Relaxed surfaces of TaAlBa2O6 (Fm-3m)

Miller indices refer to the conventional cell with roughly a = 8.0 Å. A slab's termination, or an adsorbate's site, needn't be the most stable one. Unless it was free, the lattice is the bulk crystal's, which may come from another functional.

A (110) slab (8 Al, 16 Ba, 48 O and 8 Ta atoms), relaxed in r2SCAN:
80
Lattice="7.9739 0 0 0 11.2767 0 0 0 27.1" pbc="T T F"
O 0.045 1.409 7.98
O 7.91 4.22 7.978
O 7.911 7.047 7.98
O 0.046 9.859 7.978
O 2.375 5.634 9.045
O 5.581 11.273 9.045
Ba 6.079 2.648 9.074
Ba 1.877 2.981 9.063
O 5.704 5.632 9.124
Ta 7.669 5.633 9.091
Ba 1.876 8.287 9.074
Ba 6.079 8.619 9.063
Ta 0.287 11.271 9.091
O 2.252 11.27 9.124
Al 3.994 5.633 9.683
Al 3.962 11.272 9.683
O 0.018 1.412 10.706
O 3.931 1.444 10.684
O 4.02 4.186 10.686
O 7.945 4.216 10.704
O 4.024 7.082 10.684
O 7.938 7.05 10.706
O 3.936 9.824 10.686
O 0.011 9.855 10.704
Al 7.969 2.814 12.013
Al 7.961 8.453 12.013
O 1.971 2.833 12.108
O 5.985 2.795 12.1
Ba 1.893 5.632 12.068
O 1.971 8.433 12.1
O 5.985 8.471 12.108
Ba 6.063 11.27 12.068
Ta 3.971 2.814 12.152
Ba 6.024 5.635 12.152
Ta 3.985 8.453 12.152
Ba 1.932 11.273 12.152
O 3.981 1.39 13.52
O 7.968 1.417 13.527
O 3.982 4.237 13.522
O 7.961 4.209 13.526
O 3.975 7.029 13.52
O 7.962 7.055 13.527
O 7.969 9.847 13.526
O 3.974 9.875 13.522
O 1.998 0.012 14.948
Ba 5.919 2.811 14.895
O 1.998 5.613 14.939
Ta 7.972 5.632 14.895
O 5.958 5.651 14.948
Ba 2.037 8.449 14.895
O 5.958 11.251 14.939
Ta 7.958 11.27 14.895
Ba 2.076 2.814 14.979
Al 3.974 5.631 15.034
Ba 5.88 8.452 14.979
Al 3.982 11.27 15.034
O 4.005 1.396 16.342
O 3.998 4.229 16.343
O 3.951 7.034 16.342
O 3.958 9.868 16.343
O 7.918 1.364 16.363
O 7.923 4.26 16.362
O 0.038 7.002 16.363
O 0.033 9.898 16.362
Al 7.949 2.812 17.364
Al 0.007 8.451 17.364
O 6.239 2.814 17.923
O 1.717 8.452 17.923
Ba 2.093 0.159 17.973
O 1.594 2.812 18.003
Ta 4.274 2.813 17.956
Ba 2.092 5.465 17.985
Ba 5.863 5.797 17.973
O 6.362 8.45 18.003
Ta 3.682 8.451 17.956
Ba 5.864 11.103 17.985
O 4.032 1.399 19.068
O 4.033 4.226 19.069
O 3.924 7.037 19.068
O 3.923 9.864 19.069

A (110) slab (4 Al, 8 Ba, 24 O and 4 Ta atoms), relaxed in r2SCAN with the first 20 atoms held:
40
Lattice="5.6384 0 0 0 7.9739 0 0 0 25.6788" pbc="T T F"
O 1.421 0 10.742
O 4.217 0 10.742
O 1.398 3.987 10.719
O 4.24 3.987 10.719
Al 2.819 0 12.14
Ba 0 1.993 12.14
O 2.819 1.977 12.14
Ta 2.819 3.987 12.14
Ba 0 5.98 12.14
O 2.819 5.997 12.14
O 1.421 0 13.538
O 4.217 0 13.538
O 1.398 3.987 13.562
O 4.24 3.987 13.562
Ta 0 0 14.96
O 0 2.01 14.96
Ba 2.819 1.993 14.96
Al 0 3.987 14.96
O 0 5.964 14.96
Ba 2.819 5.98 14.96
O 0.694 3.987 7.756
O 4.944 3.987 7.756
O 1.42 0 8.013
O 4.218 0 8.013
Ba 2.819 1.955 8.799
Ba 2.819 6.018 8.799
Ta 0 0 9.205
O 0 2.052 9.459
Al 0 3.987 9.529
O 0 5.922 9.459
O 1.379 0 16.502
O 4.259 0 16.502
O 1.209 3.987 16.56
O 4.429 3.987 16.56
Ta 2.819 3.987 17.53
Al 2.819 0 17.668
O 2.819 2.039 17.705
O 2.819 5.935 17.705
Ba 0 1.888 17.988
Ba 0 6.086 17.988

A (211) slab (7 Al, 14 Ba, 42 O and 7 Ta atoms), relaxed in r2SCAN:
70
Lattice="5.6384 0 0 0 13.8111 0 0 0 27.207" pbc="T T F"
O 0.08 3.818 7.467
O 0.081 10.776 7.65
Ba 0.08 8.472 8.169
Ba 0.08 1.261 8.503
O 2.9 8.279 8.765
O 2.9 1.306 8.858
Ta 0.081 4.82 8.966
Al 0.081 11.709 9.044
O 1.575 5.841 9.409
O 4.225 5.841 9.409
O 1.451 12.758 9.5
O 4.348 12.758 9.5
Al 2.9 7.127 10.099
Ba 2.899 10.371 10.156
Ta 2.9 0.079 10.298
O 0.081 3.462 10.267
O 0.08 10.437 10.343
Ba 2.9 3.463 10.415
O 1.486 8.066 11.119
O 4.314 8.066 11.119
O 1.452 1.214 11.181
O 4.348 1.214 11.181
Ta 0.08 9.21 11.909
Al 0.081 2.229 12.034
O 2.9 5.731 11.982
Ba 0.081 5.839 12.045
O 2.9 12.685 11.996
Ba 0.081 12.698 12.063
O 1.46 3.447 12.758
O 4.339 3.447 12.758
O 1.501 10.37 12.76
O 4.299 10.369 12.76
O 0.08 1.164 13.623
Ta 2.9 4.604 13.604
O 0.08 8.043 13.584
Ba 2.9 8.094 13.553
Al 2.9 11.509 13.604
Ba 2.9 1.114 13.654
O 1.46 5.76 14.449
O 4.339 5.76 14.449
O 1.501 12.649 14.447
O 4.299 12.649 14.447
Ba 0.081 10.321 15.144
Ba 0.081 3.369 15.162
O 2.9 3.477 15.225
Al 0.081 6.978 15.173
O 2.9 10.334 15.211
Ta 0.08 13.809 15.298
O 1.452 7.994 16.026
O 4.348 7.994 16.026
O 1.486 1.141 16.088
O 4.314 1.141 16.088
Ba 2.9 5.745 16.792
O 0.081 5.745 16.94
Ta 2.9 9.128 16.909
O 0.08 12.582 16.864
Al 2.9 2.081 17.108
Ba 2.899 12.648 17.051
O 1.451 10.261 17.707
O 4.348 10.261 17.707
O 1.575 3.367 17.798
O 4.225 3.366 17.798
Ta 0.081 4.387 18.241
Al 0.081 11.309 18.163
O 2.9 7.901 18.349
O 2.9 0.929 18.442
Ba 0.08 7.947 18.704
Ba 0.08 0.735 19.038
O 0.081 12.243 19.557
O 0.08 5.389 19.74

A (100) slab (3 Al, 6 Ba, 18 O and 3 Ta atoms), relaxed in r2SCAN:
30
Lattice="5.6384 0 0 0 5.6384 0 0 0 27.7937" pbc="T T F"
O 0 0 7.905
Ba 0 2.819 7.998
Ta 0 0 9.752
O 1.428 1.499 9.823
O 4.211 1.499 9.823
O 1.428 4.14 9.823
O 4.211 4.14 9.823
Al 2.819 2.819 10.107
Ba 2.819 0 11.826
O 0 0 11.882
Ba 0 2.819 11.897
O 2.819 2.819 11.905
Al 0 0 13.897
O 1.407 1.401 13.897
O 4.231 1.401 13.897
Ta 2.819 2.819 13.897
O 1.407 4.237 13.897
O 4.231 4.237 13.897
O 0 0 15.912
Ba 0 2.819 15.896
O 2.819 2.819 15.888
Ba 2.819 0 15.967
Al 2.819 2.819 17.687
Ta 0 0 18.042
O 1.428 1.499 17.971
O 4.211 1.499 17.971
O 1.428 4.14 17.971
O 4.211 4.14 17.971
Ba 0 2.819 19.796
O 0 0 19.888

A (210) slab (6 Al, 12 Ba, 36 O and 6 Ta atoms), relaxed in r2SCAN with the first 24 atoms held:
60
Lattice="7.9739 0 0 -3.9869 8.915 0 0 0 26.5128" pbc="T T F"
O 0 3.581 11.481
O 3.987 3.551 11.466
Ba -1.993 8.024 11.473
Ba 1.993 8.024 11.473
O 0 0.884 12.38
O 3.987 0.899 12.35
O -1.977 5.349 12.365
Al 0 5.349 12.365
O 1.977 5.349 12.365
Ta 3.987 5.349 12.365
O 0 7.117 13.249
Ba 1.993 2.675 13.256
Ba 5.98 2.675 13.256
O 3.987 7.147 13.264
Al 0 0 14.148
O 1.977 0 14.148
Ta 3.987 0 14.148
O 5.997 0 14.148
O 0 4.465 14.133
O 3.987 4.45 14.163
O 0 1.768 15.032
O 3.987 1.798 15.047
Ba -1.993 6.241 15.039
Ba 1.993 6.241 15.039
O 0.155 5.775 7.617
Ba 5.983 0.922 7.986
O 2.462 7.107 8.435
O -2.213 6.994 8.692
O -0.11 2.64 8.848
O 4.126 2.676 8.878
Ta -0.306 6.988 8.862
Ba 2.038 4.275 9.055
Al 4.02 7.285 9.13
O 0.118 8.775 9.343
Ba 5.928 4.268 9.596
O 0.042 0.003 9.746
Al 3.984 1.915 10.528
O -0.026 6.165 10.532
O 5.958 1.705 10.599
Ta 0.093 1.832 10.565
O 2.056 1.796 10.596
O 4.021 6.219 10.568
Ta -0.093 3.517 15.948
O 2.016 3.644 15.914
O 5.918 3.553 15.917
O -0.034 8.045 15.945
Al 3.99 3.434 15.985
O 4.013 8.099 15.981
O -0.042 5.346 16.767
Ba 2.046 1.081 16.917
O 3.868 5.489 17.17
Al -0.033 6.98 17.383
Ba 5.936 1.074 17.457
O 3.847 2.673 17.635
O 0.11 2.709 17.665
Ta 4.293 7.276 17.651
O -1.773 7.27 17.821
O 1.525 7.157 18.078
Ba 1.991 4.427 18.527
O 3.832 8.489 18.895

A (110) slab (16 Al, 32 Ba, 96 O and 16 Ta atoms), relaxed in r2SCAN:
160
Lattice="11.2767 0 0 0 15.9477 0 0 0 27.1" pbc="T T F"
O 1.416 0.01 7.96
O 9.837 0.009 7.958
O 1.369 7.826 7.955
O 9.882 7.829 7.956
O 4.249 8.156 7.962
O 7.006 8.153 7.966
O 4.197 15.908 7.961
O 7.054 15.908 7.96
O 5.629 5.162 8.597
O 11.265 10.773 8.666
Ba 3.168 6.072 8.893
Ba 8.089 6.076 8.916
Ba 2.455 9.894 8.937
Ba 8.797 9.892 8.942
O 11.259 5.487 8.952
O 5.626 10.495 8.97
Ta 11.264 0.016 9.086
Ba 2.815 1.846 9.076
Ba 8.436 1.85 9.061
Ta 11.263 7.406 9.06
Ta 5.627 8.579 9.072
Ba 2.798 14.085 9.092
Ba 8.454 14.082 9.094
Ta 5.626 15.912 9.087
O 5.624 2.028 9.229
O 11.265 2.162 9.154
O 5.627 13.779 9.179
O 11.263 13.905 9.248
Al 5.626 3.765 9.582
Al 11.265 12.18 9.636
Al 11.264 3.85 9.662
Al 5.627 12.107 9.714
O 4.2 3.944 10.622
O 7.052 3.938 10.624
O 1.444 3.968 10.621
O 9.807 3.962 10.623
O 1.371 7.924 10.62
O 9.88 7.926 10.625
O 4.244 8.06 10.623
O 7.01 8.068 10.632
O 1.43 0.022 10.733
O 9.824 0.028 10.726
O 1.412 12.02 10.685
O 4.177 11.995 10.689
O 7.076 11.991 10.689
O 9.842 12.016 10.687
O 4.183 15.901 10.735
O 7.066 15.907 10.728
Al 2.808 7.981 11.911
Al 8.445 7.988 11.946
Al 8.445 0.003 12.005
O 2.84 6.012 12.005
O 8.411 6.002 12.008
Ba 5.627 6.078 12.001
Ba 11.261 9.888 12.026
O 2.775 9.954 12.044
Al 2.807 15.944 12.029
Ba 5.624 1.888 12.103
Ba 11.266 1.906 12.113
O 2.82 1.993 12.09
O 8.432 1.983 12.092
Ta 2.828 3.985 12.079
Ta 8.423 3.982 12.081
Ba 11.262 6.001 12.127
O 8.478 9.964 12.06
Ta 2.786 11.982 12.147
Ta 8.467 11.967 12.149
O 2.793 13.961 12.149
Ba 5.622 14.042 12.15
O 8.459 13.969 12.13
Ba 11.268 14.06 12.134
Ba 5.632 9.972 12.168
O 1.392 4.007 13.447
O 9.859 3.996 13.45
O 1.422 0.002 13.543
O 9.849 0.002 13.547
O 4.241 4.008 13.452
O 7.01 3.996 13.454
O 1.391 7.981 13.468
O 4.22 7.998 13.468
O 7.054 7.999 13.466
O 9.836 7.981 13.462
O 1.378 11.947 13.531
O 4.212 11.949 13.529
O 7.04 11.965 13.529
O 9.872 11.965 13.535
O 4.191 15.938 13.545
O 7.039 15.939 13.55
Ba 2.809 5.904 14.847
O 5.638 5.985 14.848
Ta 5.646 7.964 14.85
Ta 11.242 7.98 14.848
Ba 2.8 9.974 14.83
Ta 0.008 0.016 14.916
Ta 5.604 0.013 14.918
O 0 2.015 14.905
O 5.612 2.005 14.907
Ba 2.808 2.11 14.894
Ba 8.443 2.092 14.884
Ba 8.441 5.886 14.863
O 11.25 5.977 14.867
O 11.23 9.982 14.937
Ba 8.447 13.945 14.871
Al 5.625 4.003 14.968
Al 11.263 3.995 14.993
O 5.657 9.992 14.953
Ba 8.447 10.058 14.972
O 0.021 13.944 14.989
Ba 2.805 13.868 14.996
O 5.592 13.934 14.992
Al 5.624 11.965 15.086
Al 11.264 11.958 15.051
O 1.365 4.039 16.269
O 4.249 4.045 16.263
O 7.002 3.976 16.265
O 9.885 3.97 16.271
O 7.02 7.926 16.313
O 9.866 7.93 16.31
O 1.355 7.955 16.309
O 4.255 7.951 16.308
O 6.987 0.03 16.376
O 9.902 0.037 16.374
O 1.38 0.061 16.373
O 4.232 0.054 16.375
O 1.422 11.878 16.366
O 4.187 11.887 16.374
O 7.06 12.022 16.378
O 9.828 12.02 16.372
Al 8.445 0.148 17.335
Al 2.805 7.839 17.283
Al 2.805 0.234 17.415
Al 8.444 7.766 17.361
O 8.445 6.041 17.749
O 8.444 1.836 17.844
O 2.807 1.971 17.768
O 2.805 6.167 17.818
Ba 11.272 2.148 17.937
Ba 5.616 2.152 17.921
Ta 2.806 4.035 17.91
Ta 8.444 3.982 17.912
Ba 5.634 5.861 17.906
Ba 11.255 5.864 17.903
Ta 2.805 11.367 17.925
Ta 8.445 12.54 17.938
O 2.806 9.451 18.027
O 8.449 14.459 18.045
Ba 5.977 10.052 18.06
Ba 10.912 10.054 18.055
Ba 0.342 13.87 18.082
Ba 5.264 13.874 18.104
O 8.443 9.173 18.332
O 2.803 14.784 18.4
O 1.378 4.038 19.037
O 4.235 4.038 19.036
O 7.016 3.988 19.037
O 9.872 3.989 19.04
O 1.425 11.793 19.031
O 4.183 11.79 19.035
O 7.063 12.12 19.042
O 9.827 12.117 19.041
